Relaxed structures from a DFT study of Si3H8 adsorbed on hydroxylated α-Al2O3(0001), with 15.3 bridging OH per nm²

They can include metastable forms and reference structures, such as a clean host or a free molecule. Learned potentials proposed many of the starting structures, and made any amorphous part.

The free adsorbate (8 H and 3 Si atoms), relaxed in r2SCAN+rVV10:
11
pbc="F F F"
Si -0.469 -0.714 0.473
H -1.587 -0.536 1.438
H -0.192 -2.171 0.356
Si 1.433 0.385 1.265
H 1.156 1.838 1.4
H 1.853 -0.141 2.589
H 2.554 0.207 0.308
Si -1.09 0.137 -1.612
H -2.298 -0.547 -2.138
H 0.019 -0.047 -2.582
H -1.379 1.589 -1.497

A slab (49 Al, 29 H, 84 O and 3 Si atoms), relaxed in r2SCAN+rVV10 with the first 35 atoms held:
165
Lattice="12.5758 0 0 -6.2879 10.891 0 0 0 28" pbc="T T F"
Al 0.001 0 5
Al 8.085 1.556 5
Al 3.594 3.112 5
Al -0.897 4.668 5
Al 7.187 6.224 5
Al 2.696 7.78 5
Al -1.796 9.335 5
O 11.002 0.59 5.137
O 1.299 1.069 5.137
O 3.871 1.453 5.137
O 6.511 2.146 5.137
O 9.383 2.625 5.137
O -0.621 3.009 5.137
O 2.019 3.702 5.137
O 4.892 4.181 5.137
O 7.464 4.565 5.137
O -2.472 5.258 5.137
O 0.401 5.737 5.137
O 2.972 6.121 5.137
O 5.612 6.814 5.137
O -4.091 7.293 5.137
O -1.519 7.677 5.137
O 1.121 8.369 5.137
O 3.994 8.848 5.137
O 6.565 9.233 5.137
O -3.37 9.925 5.137
O -0.498 10.404 5.137
O 2.074 10.789 5.137
Al 5.391 1.038 6.002
Al 0.899 2.594 6.002
Al 8.984 4.149 6.002
Al 4.492 5.705 6.002
Al 0.001 7.261 6.002
Al -4.49 8.817 6.002
Al 3.594 10.373 6.002
Al 2.696 0.519 6.281
Al 10.78 2.075 6.281
Al 6.289 3.631 6.281
Al 1.797 5.187 6.281
Al -2.694 6.742 6.281
Al 5.391 8.299 6.281
Al 0.899 9.854 6.281
O 4.275 0.066 7.28
O 6.789 0.559 7.278
O 9.597 0.932 7.28
O -0.216 1.621 7.281
O 2.297 2.115 7.278
O 5.106 2.489 7.279
O 7.869 3.177 7.281
O 10.382 3.67 7.278
O 0.615 4.045 7.279
O 3.377 4.733 7.28
O 5.891 5.226 7.278
O 8.7 5.6 7.279
O -1.114 6.289 7.281
O 1.399 6.783 7.279
O 4.208 7.157 7.279
O 6.971 7.845 7.28
O -3.092 8.338 7.278
O -0.283 8.712 7.279
O 2.478 9.4 7.281
O 4.992 9.894 7.279
O -4.775 10.268 7.279
Al -1.795 9.335 8.149
Al 8.085 1.554 8.151
Al 3.594 3.11 8.151
Al -0.897 4.666 8.151
Al 7.188 6.222 8.151
Al 2.696 7.778 8.151
Al -6.287 10.89 8.151
Al 5.387 1.039 8.611
Al 0.896 2.594 8.612
Al 8.981 4.149 8.612
Al 4.489 5.706 8.611
Al -0.002 7.262 8.612
Al -4.494 8.817 8.611
Al 3.59 10.374 8.612
O 8.36 0.118 9.466
O 11.185 0.478 9.469
O 1.111 0.964 9.466
O 3.868 1.677 9.464
O 6.695 2.034 9.467
O 9.197 2.519 9.467
O -0.622 3.232 9.464
O 2.203 3.59 9.468
O 4.705 4.076 9.466
O 7.463 4.788 9.464
O -2.289 5.145 9.468
O 0.214 5.632 9.466
O 2.968 6.344 9.461
O 5.798 6.701 9.464
O 8.299 7.187 9.466
O -1.521 7.9 9.464
O 1.302 8.258 9.475
O 3.805 8.744 9.467
O 6.563 9.456 9.463
O -3.188 9.814 9.466
O -0.685 10.301 9.464
Al 2.695 0.518 10.387
Al 10.781 2.073 10.388
Al 6.289 3.629 10.387
Al 1.798 5.185 10.387
Al -2.694 6.741 10.387
Al 5.393 8.296 10.385
Al 0.896 9.852 10.389
Al 12.553 0.019 10.723
Al 8.064 1.577 10.721
Al 3.571 3.132 10.723
Al -0.92 4.688 10.722
Al 7.165 6.243 10.723
Al 2.676 7.798 10.723
Al -1.823 9.354 10.716
O 6.938 0.444 11.607
H 4.818 0.604 11.647
O 9.604 1.099 11.57
O -0.423 1.54 11.63
O 2.446 1.999 11.61
O 5.112 2.654 11.568
O 7.662 3.096 11.629
O -2.043 3.555 11.612
O 0.621 4.214 11.57
O 3.171 4.654 11.628
O 6.04 5.11 11.61
H 3.924 5.269 11.646
O 8.706 5.767 11.57
O -1.32 6.211 11.624
O 1.552 6.668 11.611
H -0.568 6.826 11.647
O 4.221 7.316 11.552
O 6.764 7.764 11.628
O -2.947 8.223 11.607
O -0.286 8.887 11.58
O 2.274 9.317 11.643
O 5.138 9.777 11.606
O -4.769 10.434 11.567
O -2.22 10.875 11.627
H 0.331 2.154 11.652
H 8.414 3.712 11.652
H 7.517 8.379 11.65
H 3.027 9.935 11.651
H 7.325 0.172 12.443
H 2.837 1.716 12.439
H -1.645 3.269 12.437
H 6.436 4.826 12.437
H 1.947 6.381 12.438
H -2.556 7.947 12.44
H 5.521 9.492 12.439
H 9.77 1.358 12.475
H 5.28 2.912 12.474
H 0.786 4.477 12.475
H 8.874 6.031 12.474
H 4.397 7.54 12.465
H -0.179 9.258 12.458
H -4.601 10.687 12.474
H 0.308 6.166 14.144
H 0.105 10.12 14.107
H 3.331 7.755 14.159
H 3.608 10.165 14.247
H -1.816 7.26 14.55
Si 2.985 8.99 14.905
Si -0.415 7.113 15.025
Si 0.664 9.193 15.132
H 3.569 8.851 16.267
H -0.449 6.539 16.396
H 0.354 9.816 16.448

A slab (49 Al, 29 H, 84 O and 3 Si atoms), relaxed in r2SCAN+rVV10 with the first 35 atoms held:
165
Lattice="12.5758 0 0 -6.2879 10.891 0 0 0 28" pbc="T T F"
Al 0.001 0 5
Al 8.085 1.556 5
Al 3.594 3.112 5
Al -0.897 4.668 5
Al 7.187 6.224 5
Al 2.696 7.78 5
Al -1.796 9.335 5
O 11.002 0.59 5.137
O 1.299 1.069 5.137
O 3.871 1.453 5.137
O 6.511 2.146 5.137
O 9.383 2.625 5.137
O -0.621 3.009 5.137
O 2.019 3.702 5.137
O 4.892 4.181 5.137
O 7.464 4.565 5.137
O -2.472 5.258 5.137
O 0.401 5.737 5.137
O 2.972 6.121 5.137
O 5.612 6.814 5.137
O -4.091 7.293 5.137
O -1.519 7.677 5.137
O 1.121 8.369 5.137
O 3.994 8.848 5.137
O 6.565 9.233 5.137
O -3.37 9.925 5.137
O -0.498 10.404 5.137
O 2.074 10.789 5.137
Al 5.391 1.038 6.002
Al 0.899 2.594 6.002
Al 8.984 4.149 6.002
Al 4.492 5.705 6.002
Al 0.001 7.261 6.002
Al -4.49 8.817 6.002
Al 3.594 10.373 6.002
Al 2.696 0.519 6.281
Al 10.78 2.075 6.281
Al 6.289 3.631 6.281
Al 1.797 5.187 6.281
Al -2.694 6.742 6.281
Al 5.391 8.299 6.281
Al 0.899 9.854 6.28
O 4.275 0.065 7.281
O 6.788 0.559 7.278
O 9.598 0.933 7.279
O -0.216 1.621 7.281
O 2.298 2.115 7.278
O 5.106 2.489 7.279
O 7.868 3.177 7.281
O 10.382 3.671 7.278
O 0.614 4.044 7.279
O 3.377 4.734 7.279
O 5.891 5.227 7.278
O 8.7 5.601 7.279
O -1.115 6.288 7.28
O 1.399 6.782 7.278
O 4.208 7.156 7.279
O 6.97 7.845 7.281
O -3.093 8.339 7.279
O -0.283 8.712 7.279
O 2.479 9.4 7.28
O 4.992 9.894 7.278
O -4.774 10.268 7.28
Al 3.594 3.112 8.148
Al 8.086 1.554 8.151
Al -0.897 4.666 8.152
Al 7.188 6.222 8.152
Al 2.696 7.778 8.151
Al -1.795 9.334 8.151
Al -6.286 10.89 8.152
Al 5.387 1.038 8.61
Al 0.895 2.594 8.611
Al 8.98 4.149 8.612
Al 4.489 5.707 8.611
Al -0.003 7.261 8.611
Al -4.493 8.818 8.613
Al 3.591 10.373 8.611
O 8.359 0.12 9.462
O 11.185 0.478 9.469
O 1.111 0.964 9.466
O 3.869 1.675 9.465
O 6.693 2.034 9.468
O 9.195 2.519 9.467
O -0.624 3.232 9.464
O 2.203 3.591 9.464
O 4.705 4.077 9.463
O 7.462 4.789 9.464
O -2.289 5.145 9.468
O 0.213 5.632 9.466
O 2.971 6.344 9.464
O 5.797 6.701 9.469
O 8.299 7.189 9.467
O -1.523 7.9 9.461
O 1.307 8.256 9.464
O 3.808 8.743 9.466
O 6.564 9.456 9.464
O -3.186 9.814 9.473
O -0.687 10.3 9.466
Al 2.694 0.518 10.39
Al 10.779 2.072 10.389
Al 6.29 3.63 10.385
Al 1.797 5.185 10.387
Al -2.693 6.741 10.387
Al 5.391 8.297 10.388
Al 0.9 9.851 10.382
Al 12.553 0.02 10.723
Al 8.06 1.573 10.723
Al 3.57 3.131 10.715
Al -0.921 4.687 10.723
Al 7.165 6.244 10.724
Al 2.674 7.799 10.722
Al -1.816 9.354 10.723
O 6.93 0.44 11.602
H 4.829 0.602 11.647
O 9.601 1.097 11.568
O -0.424 1.541 11.629
O 2.441 2 11.599
H 0.329 2.157 11.648
O 5.112 2.662 11.568
O 7.661 3.094 11.629
O -2.047 3.554 11.611
O 0.621 4.211 11.567
O 3.171 4.65 11.627
O 6.043 5.109 11.615
H 3.922 5.268 11.65
O 8.706 5.768 11.569
O -1.321 6.209 11.628
O 1.549 6.666 11.61
H -0.567 6.823 11.646
O 4.215 7.321 11.568
O 6.764 7.765 11.63
O -2.938 8.223 11.614
O -0.27 8.871 11.553
O 2.271 9.321 11.627
O 5.142 9.778 11.611
O -4.768 10.435 11.569
O -2.213 10.877 11.642
H 8.417 3.706 11.653
H 7.516 8.38 11.654
H 3.023 9.937 11.651
H 7.319 0.152 12.432
H 2.815 1.738 12.443
H -1.654 3.269 12.439
H 6.45 4.822 12.436
H 1.943 6.382 12.438
H -2.535 7.932 12.436
H 5.535 9.494 12.439
H 9.764 1.346 12.477
H 5.235 2.989 12.459
H 0.789 4.467 12.474
H 8.873 6.028 12.475
H 4.384 7.576 12.474
H -0.088 9.099 12.464
H -4.603 10.688 12.477
H 3.948 2.33 14.011
H -1.243 9.373 14.119
H 7.696 1.02 14.282
H -3.589 9.942 14.32
H 7.2 3.348 14.714
Si -2.237 10.149 14.898
Si 4.603 1.525 15.076
Si 6.911 1.952 15.129
H -2.243 9.587 16.276
H 4.047 2.023 16.365
H 7.367 1.773 16.532

A slab (49 Al, 29 H, 84 O and 3 Si atoms), relaxed in r2SCAN+rVV10 with the first 35 atoms held:
165
Lattice="12.5758 0 0 -6.2879 10.891 0 0 0 28" pbc="T T F"
Al 0.001 0 5
Al 8.085 1.556 5
Al 3.594 3.112 5
Al -0.897 4.668 5
Al 7.187 6.224 5
Al 2.696 7.78 5
Al -1.796 9.335 5
O 11.002 0.59 5.137
O 1.299 1.069 5.137
O 3.871 1.453 5.137
O 6.511 2.146 5.137
O 9.383 2.625 5.137
O -0.621 3.009 5.137
O 2.019 3.702 5.137
O 4.892 4.181 5.137
O 7.464 4.565 5.137
O -2.472 5.258 5.137
O 0.401 5.737 5.137
O 2.972 6.121 5.137
O 5.612 6.814 5.137
O -4.091 7.293 5.137
O -1.519 7.677 5.137
O 1.121 8.369 5.137
O 3.994 8.848 5.137
O 6.565 9.233 5.137
O -3.37 9.925 5.137
O -0.498 10.404 5.137
O 2.074 10.789 5.137
Al 5.391 1.038 6.002
Al 0.899 2.594 6.002
Al 8.984 4.149 6.002
Al 4.492 5.705 6.002
Al 0.001 7.261 6.002
Al -4.49 8.817 6.002
Al 3.594 10.373 6.002
Al 2.696 0.519 6.281
Al 10.78 2.075 6.28
Al 6.289 3.631 6.281
Al 1.797 5.187 6.281
Al -2.694 6.743 6.281
Al 5.39 8.299 6.281
Al 0.899 9.854 6.281
O 4.275 0.066 7.281
O 6.788 0.56 7.278
O 9.598 0.933 7.278
O -0.215 1.621 7.28
O 2.298 2.115 7.279
O 5.107 2.489 7.28
O 7.868 3.177 7.28
O 10.382 3.671 7.278
O 0.615 4.045 7.279
O 3.377 4.733 7.281
O 5.891 5.227 7.279
O 8.699 5.6 7.279
O -1.114 6.289 7.28
O 1.399 6.782 7.279
O 4.208 7.156 7.279
O 6.97 7.845 7.28
O -3.092 8.339 7.278
O -0.283 8.712 7.279
O 2.479 9.4 7.28
O 4.992 9.894 7.278
O -4.775 10.268 7.279
Al 8.086 1.554 8.149
Al 3.595 3.111 8.152
Al -0.897 4.666 8.15
Al 7.187 6.223 8.151
Al 2.696 7.778 8.151
Al -1.795 9.334 8.151
Al -6.287 10.89 8.151
Al 5.387 1.039 8.612
Al 0.897 2.594 8.611
Al 8.979 4.151 8.611
Al 4.489 5.705 8.612
Al -0.003 7.261 8.612
Al -4.494 8.818 8.612
Al 3.591 10.373 8.611
O 8.357 0.119 9.459
O 11.19 0.477 9.463
O 1.113 0.965 9.468
O 3.869 1.677 9.465
O 6.694 2.035 9.47
O 9.195 2.52 9.463
O -0.623 3.232 9.462
O 2.203 3.589 9.469
O 4.705 4.076 9.467
O 7.461 4.787 9.466
O -2.288 5.146 9.465
O 0.213 5.631 9.467
O 2.97 6.344 9.465
O 5.796 6.701 9.468
O 8.298 7.188 9.465
O -1.521 7.9 9.464
O 1.304 8.256 9.468
O 3.807 8.744 9.467
O 6.564 9.456 9.465
O -3.187 9.813 9.469
O -0.685 10.3 9.466
Al 2.696 0.518 10.388
Al 10.782 2.074 10.379
Al 6.288 3.629 10.39
Al 1.796 5.184 10.388
Al -2.694 6.742 10.385
Al 5.391 8.297 10.387
Al 0.899 9.852 10.386
Al 12.554 0.02 10.722
Al 8.064 1.573 10.719
Al 3.571 3.132 10.724
Al -0.923 4.687 10.722
Al 7.164 6.244 10.722
Al 2.672 7.798 10.723
Al -1.819 9.356 10.723
O 9.614 1.088 11.539
O 6.939 0.444 11.608
O -0.428 1.54 11.631
O 2.447 1.999 11.613
O 5.113 2.657 11.571
O 7.67 3.091 11.638
O 10.521 3.555 11.598
H 8.424 3.706 11.644
O 0.617 4.208 11.569
O 3.169 4.653 11.63
O 6.039 5.111 11.607
O 8.707 5.769 11.564
O -1.322 6.208 11.629
O 1.547 6.666 11.611
O 4.214 7.323 11.569
O 6.763 7.765 11.629
O -2.943 8.223 11.61
O -0.277 8.879 11.568
O 2.271 9.32 11.628
O 5.143 9.779 11.614
H 3.026 9.933 11.643
O -4.769 10.435 11.57
O -2.219 10.877 11.63
H 4.822 0.601 11.651
H 0.323 2.158 11.66
H 3.921 5.269 11.65
H -0.568 6.821 11.651
H 7.517 8.378 11.65
H 7.329 0.162 12.439
H 2.846 1.714 12.438
H -1.68 3.279 12.438
H 6.418 4.84 12.447
H 1.941 6.38 12.438
H -2.548 7.936 12.436
H 5.55 9.487 12.434
H 9.812 1.272 12.455
H 5.276 2.923 12.477
H 0.781 4.463 12.476
H 8.871 6.03 12.469
H 4.378 7.586 12.474
H -0.107 9.136 12.473
H -4.602 10.696 12.475
H 8.637 0.696 14.072
H 8.212 4.594 14.07
H -1.011 3.151 14.296
H 6.199 3.293 14.43
Si 7.561 3.59 14.944
Si 8.864 1.662 15.181
H 11.993 0.974 15.251
Si 11.144 2.187 15.347
H 7.408 4.192 16.296
H 8.471 0.97 16.439
H -1.203 2.835 16.664

A slab (49 Al, 29 H, 84 O and 3 Si atoms), relaxed in r2SCAN+rVV10 with the first 35 atoms held:
165
Lattice="12.5758 0 0 -6.2879 10.891 0 0 0 28" pbc="T T F"
Al 0.001 0 5
Al 8.085 1.556 5
Al 3.594 3.112 5
Al -0.897 4.668 5
Al 7.187 6.224 5
Al 2.696 7.78 5
Al -1.796 9.335 5
O 11.002 0.59 5.137
O 1.299 1.069 5.137
O 3.871 1.453 5.137
O 6.511 2.146 5.137
O 9.383 2.625 5.137
O -0.621 3.009 5.137
O 2.019 3.702 5.137
O 4.892 4.181 5.137
O 7.464 4.565 5.137
O -2.472 5.258 5.137
O 0.401 5.737 5.137
O 2.972 6.121 5.137
O 5.612 6.814 5.137
O -4.091 7.293 5.137
O -1.519 7.677 5.137
O 1.121 8.369 5.137
O 3.994 8.848 5.137
O 6.565 9.233 5.137
O -3.37 9.925 5.137
O -0.498 10.404 5.137
O 2.074 10.789 5.137
Al 5.391 1.038 6.002
Al 0.899 2.594 6.002
Al 8.984 4.149 6.002
Al 4.492 5.705 6.002
Al 0.001 7.261 6.002
Al -4.49 8.817 6.002
Al 3.594 10.373 6.002
Al 2.696 0.519 6.28
Al 10.78 2.075 6.281
Al 6.289 3.631 6.281
Al 1.797 5.187 6.281
Al -2.694 6.742 6.281
Al 5.39 8.298 6.281
Al 0.899 9.854 6.281
O 4.276 0.065 7.281
O 6.789 0.559 7.278
O 9.598 0.933 7.279
O -0.217 1.622 7.28
O 2.297 2.115 7.277
O 5.107 2.489 7.278
O 7.869 3.177 7.281
O 10.382 3.671 7.278
O 0.614 4.045 7.279
O 3.377 4.733 7.28
O 5.891 5.227 7.278
O 8.699 5.601 7.279
O -1.115 6.289 7.281
O 1.399 6.783 7.279
O 4.208 7.156 7.279
O 6.97 7.844 7.281
O -3.092 8.338 7.279
O -0.283 8.713 7.28
O 2.479 9.4 7.28
O 4.992 9.894 7.278
O -4.775 10.268 7.279
Al 3.594 3.11 8.149
Al 8.086 1.554 8.151
Al -0.897 4.667 8.152
Al 7.188 6.222 8.152
Al 2.696 7.778 8.152
Al -1.795 9.334 8.152
Al -6.287 10.89 8.15
Al 5.389 1.038 8.61
Al 0.895 2.595 8.61
Al 8.981 4.15 8.612
Al 4.489 5.706 8.612
Al -0.003 7.262 8.613
Al -4.495 8.817 8.612
Al 3.591 10.373 8.612
O 8.361 0.12 9.462
O 11.185 0.478 9.468
O 1.11 0.964 9.461
O 3.869 1.675 9.46
O 6.696 2.034 9.466
O 9.198 2.52 9.466
O -0.623 3.233 9.464
O 2.203 3.59 9.466
O 4.706 4.075 9.465
O 7.462 4.788 9.464
O -2.289 5.146 9.469
O 0.213 5.632 9.467
O 2.97 6.344 9.464
O 5.796 6.701 9.469
O 8.298 7.188 9.468
O -1.522 7.901 9.465
O 1.304 8.257 9.469
O 3.807 8.743 9.467
O 6.562 9.455 9.462
O -3.186 9.814 9.468
O -0.686 10.301 9.469
Al 2.691 0.518 10.377
Al 10.782 2.074 10.388
Al 6.29 3.628 10.387
Al 1.797 5.185 10.387
Al -2.694 6.742 10.389
Al 5.391 8.296 10.388
Al 0.9 9.853 10.388
Al 12.553 0.019 10.721
Al 8.065 1.577 10.721
Al 3.574 3.133 10.717
Al -0.92 4.688 10.724
Al 7.163 6.242 10.724
Al 2.673 7.799 10.724
Al -1.819 9.357 10.724
O 6.939 0.444 11.604
H 4.822 0.608 11.639
O 9.605 1.099 11.567
O -0.422 1.54 11.628
O 2.442 2.003 11.596
O 5.113 2.649 11.563
O 7.661 3.096 11.629
O -2.044 3.555 11.611
O 0.621 4.212 11.57
O 3.17 4.652 11.626
O 6.037 5.109 11.61
O 8.705 5.768 11.569
O -1.322 6.21 11.629
O 1.548 6.666 11.611
O 4.214 7.322 11.569
O 6.763 7.764 11.629
O -2.943 8.225 11.613
O -0.278 8.881 11.569
O 2.271 9.32 11.629
O 5.142 9.778 11.611
O -4.766 10.434 11.56
O -2.221 10.883 11.636
H 0.332 2.155 11.651
H 8.413 3.712 11.652
H 3.923 5.267 11.652
H -0.569 6.825 11.651
H 7.516 8.379 11.65
H 3.024 9.936 11.652
H 7.325 0.161 12.436
H 2.83 1.69 12.415
H -1.649 3.27 12.438
H 6.423 4.823 12.441
H 1.939 6.382 12.44
H -2.547 7.941 12.44
H 5.538 9.495 12.438
H 9.772 1.354 12.474
H 5.281 2.897 12.472
H 0.787 4.473 12.476
H 8.873 6.024 12.475
H 4.381 7.583 12.474
H -0.109 9.129 12.478
H -4.604 10.687 12.469
H 5.658 0.529 14.039
H 1.736 0.853 14.113
H 4.35 3.738 14.192
H -1.904 9.385 14.411
H 2.06 4.261 14.767
Si -1.613 10.749 14.923
Si 3.244 3.444 15.136
Si 2.738 1.152 15.174
H -0.998 10.612 16.272
H 2.09 0.825 16.473
H 3.688 3.844 16.497
